Relaxed structures from a DFT study of interstitial He at the triple Shockley stacking fault (5,3) on (0001) in SiC (P63mc); 4H polytype

They can include metastable forms, forms that only their symmetry keeps from distorting, and reference structures, such as a clean host or a free molecule. Many lattices were held, and may come from another functional. Learned potentials proposed many of the starting structures, and made any amorphous part.

A periodic cell with the fault and a point defect at one site (144 C, 1 He and 144 Si atoms), relaxed in r2SCAN:
289
Lattice="9.2277 -5.3276 0 0 10.6552 0 -1.538 -0.8879 30.1988" pbc="T T T"
Si 7.689 -2.663 0.006
Si 6.159 -0.001 0.008
Si 9.226 0.007 0.008
Si 4.615 2.665 0.005
Si 7.685 2.66 0.008
Si 3.079 5.335 0.008
Si 6.145 5.327 0.008
Si 1.538 7.991 0.006
Si 4.618 7.987 0.008
He 1.538 0.889 0.847
C 4.617 -2.665 1.901
C 7.685 -2.66 1.9
C -0.025 -0.014 1.909
C 3.102 -0.014 1.908
C 6.155 0 1.902
C 1.538 2.694 1.908
C 4.619 2.668 1.9
C 7.688 2.662 1.902
C 0 5.331 1.901
C 3.077 5.332 1.901
C 6.149 5.327 1.902
C 1.538 7.986 1.9
Si 6.151 -3.553 2.527
Si 1.538 -0.9 2.532
Si 4.624 -0.893 2.535
Si 7.691 -0.886 2.527
Si -0.011 1.783 2.532
Si 3.087 1.782 2.532
Si 6.152 1.775 2.527
Si 4.613 4.441 2.527
Si 7.68 4.435 2.535
Si 1.538 4.452 2.535
Si -0.002 7.104 2.527
Si 3.078 7.105 2.527
C 6.152 -3.552 4.414
C 1.538 -0.889 4.416
C 4.618 -0.89 4.42
C 7.69 -0.887 4.414
C -0.001 1.777 4.416
C 3.077 1.777 4.416
C 6.151 1.775 4.414
C 1.538 4.445 4.42
C 4.613 4.44 4.414
C 7.685 4.437 4.42
C -0.001 7.104 4.414
C 3.076 7.105 4.414
Si 7.688 -4.441 5.047
Si 3.077 -1.776 5.047
Si 6.154 -1.777 5.049
Si 1.538 0.888 5.045
Si 4.615 0.887 5.047
Si 7.689 0.888 5.046
Si 0 3.554 5.047
Si 3.075 3.554 5.047
Si 6.149 3.55 5.049
Si 1.538 6.219 5.049
Si 4.614 6.216 5.046
Si -0.002 8.879 5.047
C 7.688 -4.441 6.939
C 3.075 -1.776 6.939
C 6.152 -1.777 6.94
C 1.537 0.887 6.938
C 4.613 0.887 6.94
C 7.689 0.887 6.939
C -0.001 3.551 6.939
C 3.075 3.551 6.939
C 6.149 3.55 6.941
C 1.537 6.217 6.94
C 4.613 6.215 6.939
C -0.001 8.879 6.939
Si 6.151 -3.552 7.565
Si 1.537 -0.889 7.564
Si 4.614 -0.889 7.564
Si 7.689 -0.888 7.565
Si -0.001 1.775 7.564
Si 3.075 1.775 7.563
Si 6.151 1.775 7.565
Si 1.537 4.44 7.564
Si 4.612 4.439 7.564
Si 7.688 4.439 7.564
Si -0.001 7.103 7.565
Si 3.075 7.104 7.565
C 6.151 -3.553 9.451
C 1.537 -0.889 9.45
C 4.613 -0.889 9.451
C 7.689 -0.888 9.451
C -0.001 1.775 9.45
C 3.075 1.775 9.45
C 6.151 1.775 9.451
C 1.537 4.439 9.451
C 4.613 4.439 9.451
C 7.688 4.439 9.45
C -0.001 7.103 9.451
C 3.075 7.103 9.451
Si 4.613 -2.664 10.077
Si 7.689 -2.665 10.077
Si -0.001 -0.001 10.077
Si 3.075 -0.001 10.077
Si 6.151 -0.001 10.078
Si 1.537 2.663 10.077
Si 4.613 2.663 10.078
Si 7.689 2.663 10.078
Si -0.001 5.327 10.077
Si 3.075 5.327 10.078
Si 6.151 5.327 10.077
Si 1.537 7.991 10.077
C 4.614 -2.664 11.964
C 7.69 -2.664 11.964
C 0 0 11.964
C 3.076 0 11.964
C 6.152 0 11.965
C 1.538 2.663 11.964
C 4.614 2.664 11.965
C 7.69 2.664 11.964
C 0 5.327 11.964
C 3.076 5.327 11.965
C 6.152 5.327 11.964
C 1.538 7.991 11.964
Si 7.69 -4.44 12.59
Si 3.076 -1.776 12.59
Si 6.152 -1.776 12.591
Si 1.538 0.888 12.59
Si 4.614 0.888 12.591
Si 7.69 0.888 12.591
Si 0 3.551 12.59
Si 3.076 3.552 12.591
Si 6.152 3.552 12.591
Si 1.538 6.215 12.591
Si 4.614 6.216 12.591
Si 0 8.879 12.59
C 7.69 -4.439 14.478
C 3.077 -1.776 14.478
C 6.153 -1.776 14.478
C 1.539 0.888 14.478
C 4.615 0.888 14.478
C 7.691 0.888 14.478
C 0.001 3.552 14.478
C 3.077 3.552 14.478
C 6.152 3.552 14.478
C 1.539 6.216 14.478
C 4.614 6.216 14.478
C 0.001 8.88 14.478
Si 6.152 -3.551 15.104
Si 1.539 -0.888 15.104
Si 4.615 -0.888 15.104
Si 7.691 -0.888 15.104
Si 0.001 1.776 15.104
Si 3.077 1.776 15.104
Si 6.153 1.776 15.104
Si 1.539 4.44 15.104
Si 4.615 4.44 15.104
Si 7.691 4.44 15.103
Si 0.001 7.104 15.104
Si 3.077 7.104 15.104
C 6.153 -3.551 16.99
C 1.539 -0.887 16.99
C 4.615 -0.887 16.99
C 7.691 -0.887 16.99
C 0.001 1.776 16.99
C 3.077 1.776 16.99
C 6.153 1.777 16.99
C 1.539 4.44 16.99
C 4.615 4.44 16.99
C 7.691 4.44 16.99
C 0.001 7.104 16.99
C 3.077 7.104 16.99
Si 4.615 -2.663 17.621
Si 7.691 -2.663 17.621
Si 0.001 0 17.621
Si 3.077 0.001 17.621
Si 6.153 0.001 17.621
Si 1.539 2.664 17.621
Si 4.615 2.665 17.621
Si 7.691 2.665 17.621
Si 0.001 5.328 17.621
Si 3.077 5.328 17.621
Si 6.153 5.328 17.621
Si 1.539 7.992 17.621
C 4.616 -2.663 19.513
C 7.691 -2.663 19.513
C 0.001 0.001 19.513
C 3.077 0.001 19.513
C 6.153 0.001 19.513
C 1.539 2.665 19.513
C 4.615 2.665 19.513
C 7.691 2.665 19.513
C 0.002 5.329 19.513
C 3.077 5.329 19.513
C 6.153 5.329 19.513
C 1.539 7.993 19.513
Si 6.153 -3.551 20.138
Si 1.539 -0.887 20.138
Si 4.615 -0.887 20.138
Si 7.691 -0.887 20.138
Si 0.001 1.777 20.138
Si 3.077 1.777 20.138
Si 6.153 1.777 20.138
Si 1.539 4.441 20.138
Si 4.615 4.441 20.138
Si 7.691 4.441 20.138
Si 0.002 7.105 20.138
Si 3.077 7.105 20.138
C 6.153 -3.551 22.025
C 1.539 -0.887 22.025
C 4.615 -0.887 22.024
C 7.691 -0.887 22.024
C 0.001 1.777 22.025
C 3.077 1.777 22.025
C 6.153 1.777 22.024
C 1.539 4.441 22.024
C 4.615 4.441 22.024
C 7.691 4.441 22.025
C 0.001 7.105 22.025
C 3.077 7.105 22.024
Si 7.691 -4.439 22.651
Si 3.077 -1.775 22.651
Si 6.153 -1.775 22.65
Si 1.539 0.889 22.651
Si 4.615 0.889 22.65
Si 7.691 0.889 22.651
Si 0.001 3.553 22.651
Si 3.077 3.553 22.65
Si 6.153 3.553 22.651
Si 1.539 6.217 22.65
Si 4.615 6.216 22.65
Si 0.001 8.88 22.652
C 7.691 -4.439 24.538
C 3.077 -1.775 24.537
C 6.153 -1.774 24.537
C 1.538 0.889 24.538
C 4.614 0.888 24.537
C 7.69 0.889 24.537
C 0.001 3.554 24.537
C 3.076 3.553 24.537
C 6.152 3.552 24.537
C 1.539 6.217 24.537
C 4.614 6.216 24.537
C 0.001 8.881 24.538
Si 4.616 -2.664 25.167
Si 7.691 -2.663 25.168
Si 0.001 0.001 25.171
Si 3.077 0.001 25.168
Si 6.152 0.001 25.169
Si 1.538 2.665 25.168
Si 4.613 2.664 25.167
Si 7.69 2.665 25.168
Si 0.001 5.331 25.167
Si 3.076 5.329 25.169
Si 6.152 5.328 25.168
Si 1.539 7.992 25.168
C 4.618 -2.665 27.058
C 7.691 -2.661 27.06
C 0 0.001 27.063
C 3.077 0 27.06
C 6.152 0.001 27.062
C 1.538 2.666 27.06
C 4.61 2.662 27.058
C 7.688 2.665 27.06
C 0 5.333 27.058
C 3.076 5.328 27.061
C 6.151 5.327 27.06
C 1.54 7.992 27.061
Si 7.689 -4.438 27.688
Si 3.082 -1.778 27.679
Si 6.154 -1.775 27.686
Si 1.54 0.89 27.688
Si 4.613 0.887 27.686
Si 7.689 0.89 27.686
Si 6.147 3.549 27.679
Si 0.001 3.559 27.678
Si 3.075 3.553 27.686
Si 1.539 6.218 27.686
Si 4.615 6.215 27.686
Si 0 8.878 27.688
C 7.684 -4.436 29.572
C 3.096 -1.786 29.563
C 6.155 -1.774 29.574
C 1.544 0.892 29.572
C 4.614 0.885 29.574
C 7.687 0.891 29.574
C 6.133 3.542 29.564
C 0 3.575 29.563
C 3.073 3.553 29.574
C 1.54 6.218 29.574
C 4.615 6.213 29.574
C 0.001 8.873 29.572
Si 1.577 -0.909 30.19
Si 0 1.821 30.19
Si 7.652 4.418 30.191

A periodic cell with the fault and a point defect at one site (144 C, 1 He and 144 Si atoms), relaxed in r2SCAN:
289
Lattice="9.2277 -5.3276 0 0 10.6552 0 -1.538 -0.8879 30.1988" pbc="T T T"
Si 4.615 -2.661 0.008
Si 7.691 -2.663 0.008
Si 3.073 -0.001 0.011
Si 6.157 -0.001 0.011
Si 1.535 2.661 0.011
Si 7.694 2.661 0.011
Si 0.003 5.327 0.008
Si 3.078 5.332 0.011
Si 6.152 5.332 0.011
Si 9.226 5.327 0.008
Si 1.539 7.992 0.008
Si 4.614 2.664 0.067
C 4.615 -2.664 1.902
C 7.691 -2.663 1.902
C 0.001 0.001 1.902
C 3.077 -0.001 1.905
C 6.153 -0.001 1.905
C 1.538 2.665 1.905
C 4.615 2.664 1.931
C 7.692 2.665 1.905
C 0 5.328 1.902
C 3.075 5.329 1.905
C 6.154 5.329 1.905
C 1.539 7.992 1.902
Si 6.153 -3.551 2.528
Si 1.538 -0.888 2.528
Si 4.615 -0.889 2.529
Si 7.691 -0.888 2.528
Si 0 1.776 2.528
Si 3.071 1.773 2.536
Si 6.158 1.773 2.536
Si 1.538 4.441 2.529
Si 4.615 4.447 2.536
Si 7.692 4.441 2.529
Si 0.002 7.104 2.528
Si 3.076 7.104 2.528
C 6.152 -3.551 4.414
C 1.537 -0.888 4.414
C 4.614 -0.888 4.415
C 7.691 -0.888 4.414
C -0.001 1.775 4.414
C 3.074 1.775 4.419
C 6.154 1.775 4.419
C 1.538 4.44 4.415
C 4.614 4.442 4.419
C 7.69 4.44 4.415
C 0.001 7.103 4.414
C 3.076 7.104 4.414
Si 7.689 -4.44 5.046
Si 3.076 -1.776 5.046
Si 6.152 -1.776 5.046
Si 1.536 0.887 5.048
Si 4.614 0.887 5.047
Si 7.691 0.887 5.048
Si 0 3.551 5.046
Si 3.075 3.552 5.047
Si 6.153 3.552 5.047
Si 1.538 6.216 5.046
Si 4.614 6.217 5.048
Si 0 8.879 5.046
C 7.689 -4.44 6.938
C 3.075 -1.776 6.938
C 6.151 -1.776 6.938
C 1.537 0.887 6.939
C 4.613 0.887 6.939
C 7.69 0.887 6.939
C -0.001 3.551 6.938
C 3.075 3.551 6.939
C 6.151 3.551 6.939
C 1.538 6.215 6.938
C 4.613 6.216 6.939
C -0.001 8.879 6.938
Si 6.151 -3.552 7.563
Si 1.537 -0.889 7.563
Si 4.613 -0.888 7.563
Si 7.689 -0.889 7.563
Si -0.001 1.775 7.563
Si 3.075 1.775 7.563
Si 6.151 1.775 7.563
Si 1.537 4.439 7.563
Si 4.613 4.44 7.563
Si 7.689 4.439 7.563
Si 0 7.103 7.563
Si 3.075 7.103 7.563
C 6.151 -3.552 9.45
C 1.537 -0.889 9.45
C 4.613 -0.888 9.449
C 7.689 -0.889 9.45
C -0.001 1.775 9.45
C 3.075 1.775 9.449
C 6.151 1.775 9.45
C 1.537 4.439 9.45
C 4.613 4.439 9.45
C 7.689 4.439 9.45
C -0.001 7.103 9.45
C 3.075 7.103 9.45
Si 4.613 -2.664 10.076
Si 7.689 -2.664 10.076
Si -0.001 -0.001 10.076
Si 3.075 -0.001 10.076
Si 6.151 -0.001 10.076
Si 1.537 2.663 10.076
Si 4.613 2.663 10.076
Si 7.689 2.663 10.076
Si -0.001 5.327 10.076
Si 3.075 5.327 10.076
Si 6.151 5.327 10.076
Si 1.537 7.991 10.076
C 4.614 -2.664 11.963
C 7.69 -2.664 11.963
C 0 0 11.963
C 3.076 0 11.963
C 6.152 0 11.963
C 1.538 2.664 11.963
C 4.614 2.664 11.963
C 7.69 2.664 11.963
C 0 5.328 11.963
C 3.076 5.328 11.963
C 6.152 5.328 11.963
C 1.538 7.991 11.963
Si 7.69 -4.44 12.589
Si 3.076 -1.776 12.589
Si 6.152 -1.776 12.589
Si 1.538 0.888 12.589
Si 4.614 0.888 12.589
Si 7.69 0.888 12.589
Si 0 3.552 12.589
Si 3.076 3.552 12.589
Si 6.152 3.552 12.589
Si 1.538 6.216 12.589
Si 4.614 6.216 12.589
Si 0 8.879 12.589
C 7.69 -4.44 14.476
C 3.076 -1.776 14.476
C 6.152 -1.776 14.476
C 1.539 0.888 14.476
C 4.614 0.888 14.476
C 7.69 0.888 14.476
C 0.001 3.552 14.476
C 3.076 3.552 14.476
C 6.152 3.552 14.476
C 1.539 6.216 14.476
C 4.614 6.216 14.476
C 0.001 8.88 14.476
Si 6.152 -3.551 15.102
Si 1.539 -0.888 15.102
Si 4.614 -0.888 15.102
Si 7.69 -0.888 15.102
Si 0.001 1.776 15.102
Si 3.076 1.776 15.102
Si 6.152 1.776 15.102
Si 1.539 4.44 15.102
Si 4.615 4.44 15.102
Si 7.69 4.44 15.102
Si 0.001 7.104 15.102
Si 3.077 7.104 15.102
C 6.153 -3.551 16.988
C 1.539 -0.887 16.988
C 4.615 -0.887 16.988
C 7.691 -0.887 16.988
C 0.001 1.776 16.988
C 3.077 1.776 16.988
C 6.153 1.776 16.988
C 1.539 4.44 16.988
C 4.615 4.44 16.988
C 7.691 4.44 16.988
C 0.001 7.104 16.988
C 3.077 7.104 16.988
Si 4.615 -2.663 17.619
Si 7.691 -2.663 17.619
Si 0.001 0.001 17.619
Si 3.077 0.001 17.619
Si 6.153 0.001 17.619
Si 1.539 2.664 17.619
Si 4.615 2.664 17.619
Si 7.691 2.664 17.619
Si 0.001 5.328 17.619
Si 3.077 5.328 17.619
Si 6.153 5.328 17.619
Si 1.539 7.992 17.619
C 4.615 -2.663 19.51
C 7.691 -2.663 19.51
C 0.002 0.001 19.51
C 3.077 0.001 19.511
C 6.153 0.001 19.51
C 1.54 2.664 19.511
C 4.615 2.664 19.511
C 7.691 2.664 19.51
C 0.002 5.328 19.511
C 3.077 5.328 19.51
C 6.153 5.328 19.51
C 1.54 7.992 19.51
Si 6.153 -3.551 20.134
Si 1.539 -0.887 20.136
Si 4.615 -0.887 20.136
Si 7.691 -0.887 20.135
Si 0.002 1.776 20.136
Si 3.077 1.777 20.137
Si 6.153 1.776 20.136
Si 1.54 4.44 20.136
Si 4.615 4.44 20.136
Si 7.692 4.44 20.135
Si 0.002 7.104 20.134
Si 3.077 7.104 20.135
C 6.153 -3.551 22.02
C 1.539 -0.888 22.022
C 4.615 -0.888 22.022
C 7.69 -0.887 22.021
C 0.001 1.776 22.022
C 3.077 1.776 22.025
C 6.153 1.776 22.022
C 1.539 4.44 22.022
C 4.615 4.44 22.022
C 7.692 4.441 22.02
C 0.001 7.104 22.02
C 3.077 7.103 22.02
Si 7.69 -4.439 22.647
Si 3.077 -1.777 22.647
Si 6.153 -1.776 22.647
Si 7.692 0.889 22.647
Si 0 3.553 22.647
Si 6.154 3.553 22.647
Si 1.539 6.217 22.647
Si 4.616 6.216 22.647
Si 0.001 8.879 22.647
Si 1.539 0.888 22.65
Si 4.616 0.888 22.65
Si 3.077 3.553 22.65
C 7.688 -4.439 24.533
C 3.077 -1.779 24.532
C 6.153 -1.777 24.533
C 1.537 0.887 24.538
C 4.616 0.887 24.538
C 7.692 0.888 24.533
C -0.002 3.553 24.532
C 3.077 3.554 24.538
C 6.155 3.553 24.532
C 1.537 6.217 24.533
C 4.616 6.217 24.533
C 0 8.878 24.533
Si 4.615 -2.663 25.166
Si 7.691 -2.664 25.166
Si -0.005 -0.003 25.16
Si 3.077 -0.005 25.166
Si 6.158 -0.003 25.16
Si 1.534 2.667 25.167
Si 4.619 2.667 25.167
Si 7.69 2.663 25.166
Si 0.002 5.328 25.166
Si 3.077 5.334 25.16
Si 6.152 5.328 25.166
Si 1.538 7.992 25.166
C 4.618 -2.661 27.06
C 7.691 -2.668 27.06
C -0.023 -0.014 27.052
C 3.077 -0.012 27.052
C 6.177 -0.014 27.052
C 1.527 2.67 27.052
C 4.626 2.67 27.052
C 7.69 2.66 27.06
C 0.005 5.329 27.06
C 6.149 5.329 27.06
C 3.077 5.356 27.052
C 1.536 7.994 27.06
Si 7.681 -4.44 27.688
Si 3.077 -1.776 27.685
Si 6.158 -1.783 27.687
Si 1.492 0.861 27.668
Si 4.661 0.861 27.668
Si 7.7 0.887 27.687
Si 0 3.552 27.685
Si 3.076 3.606 27.668
Si 6.153 3.552 27.685
Si 1.535 6.224 27.687
Si 4.619 6.224 27.688
Si -0.005 8.872 27.688
He 3.077 1.778 28.323
C 7.687 -4.441 29.574
C 3.077 -1.774 29.575
C 6.155 -1.778 29.574
C 1.526 0.881 29.585
C 4.627 0.881 29.585
C 7.694 0.887 29.574
C 0.002 3.551 29.575
C 3.077 3.567 29.585
C 6.151 3.551 29.575
C 1.538 6.219 29.574
C 4.615 6.219 29.574
C -0.002 8.877 29.574
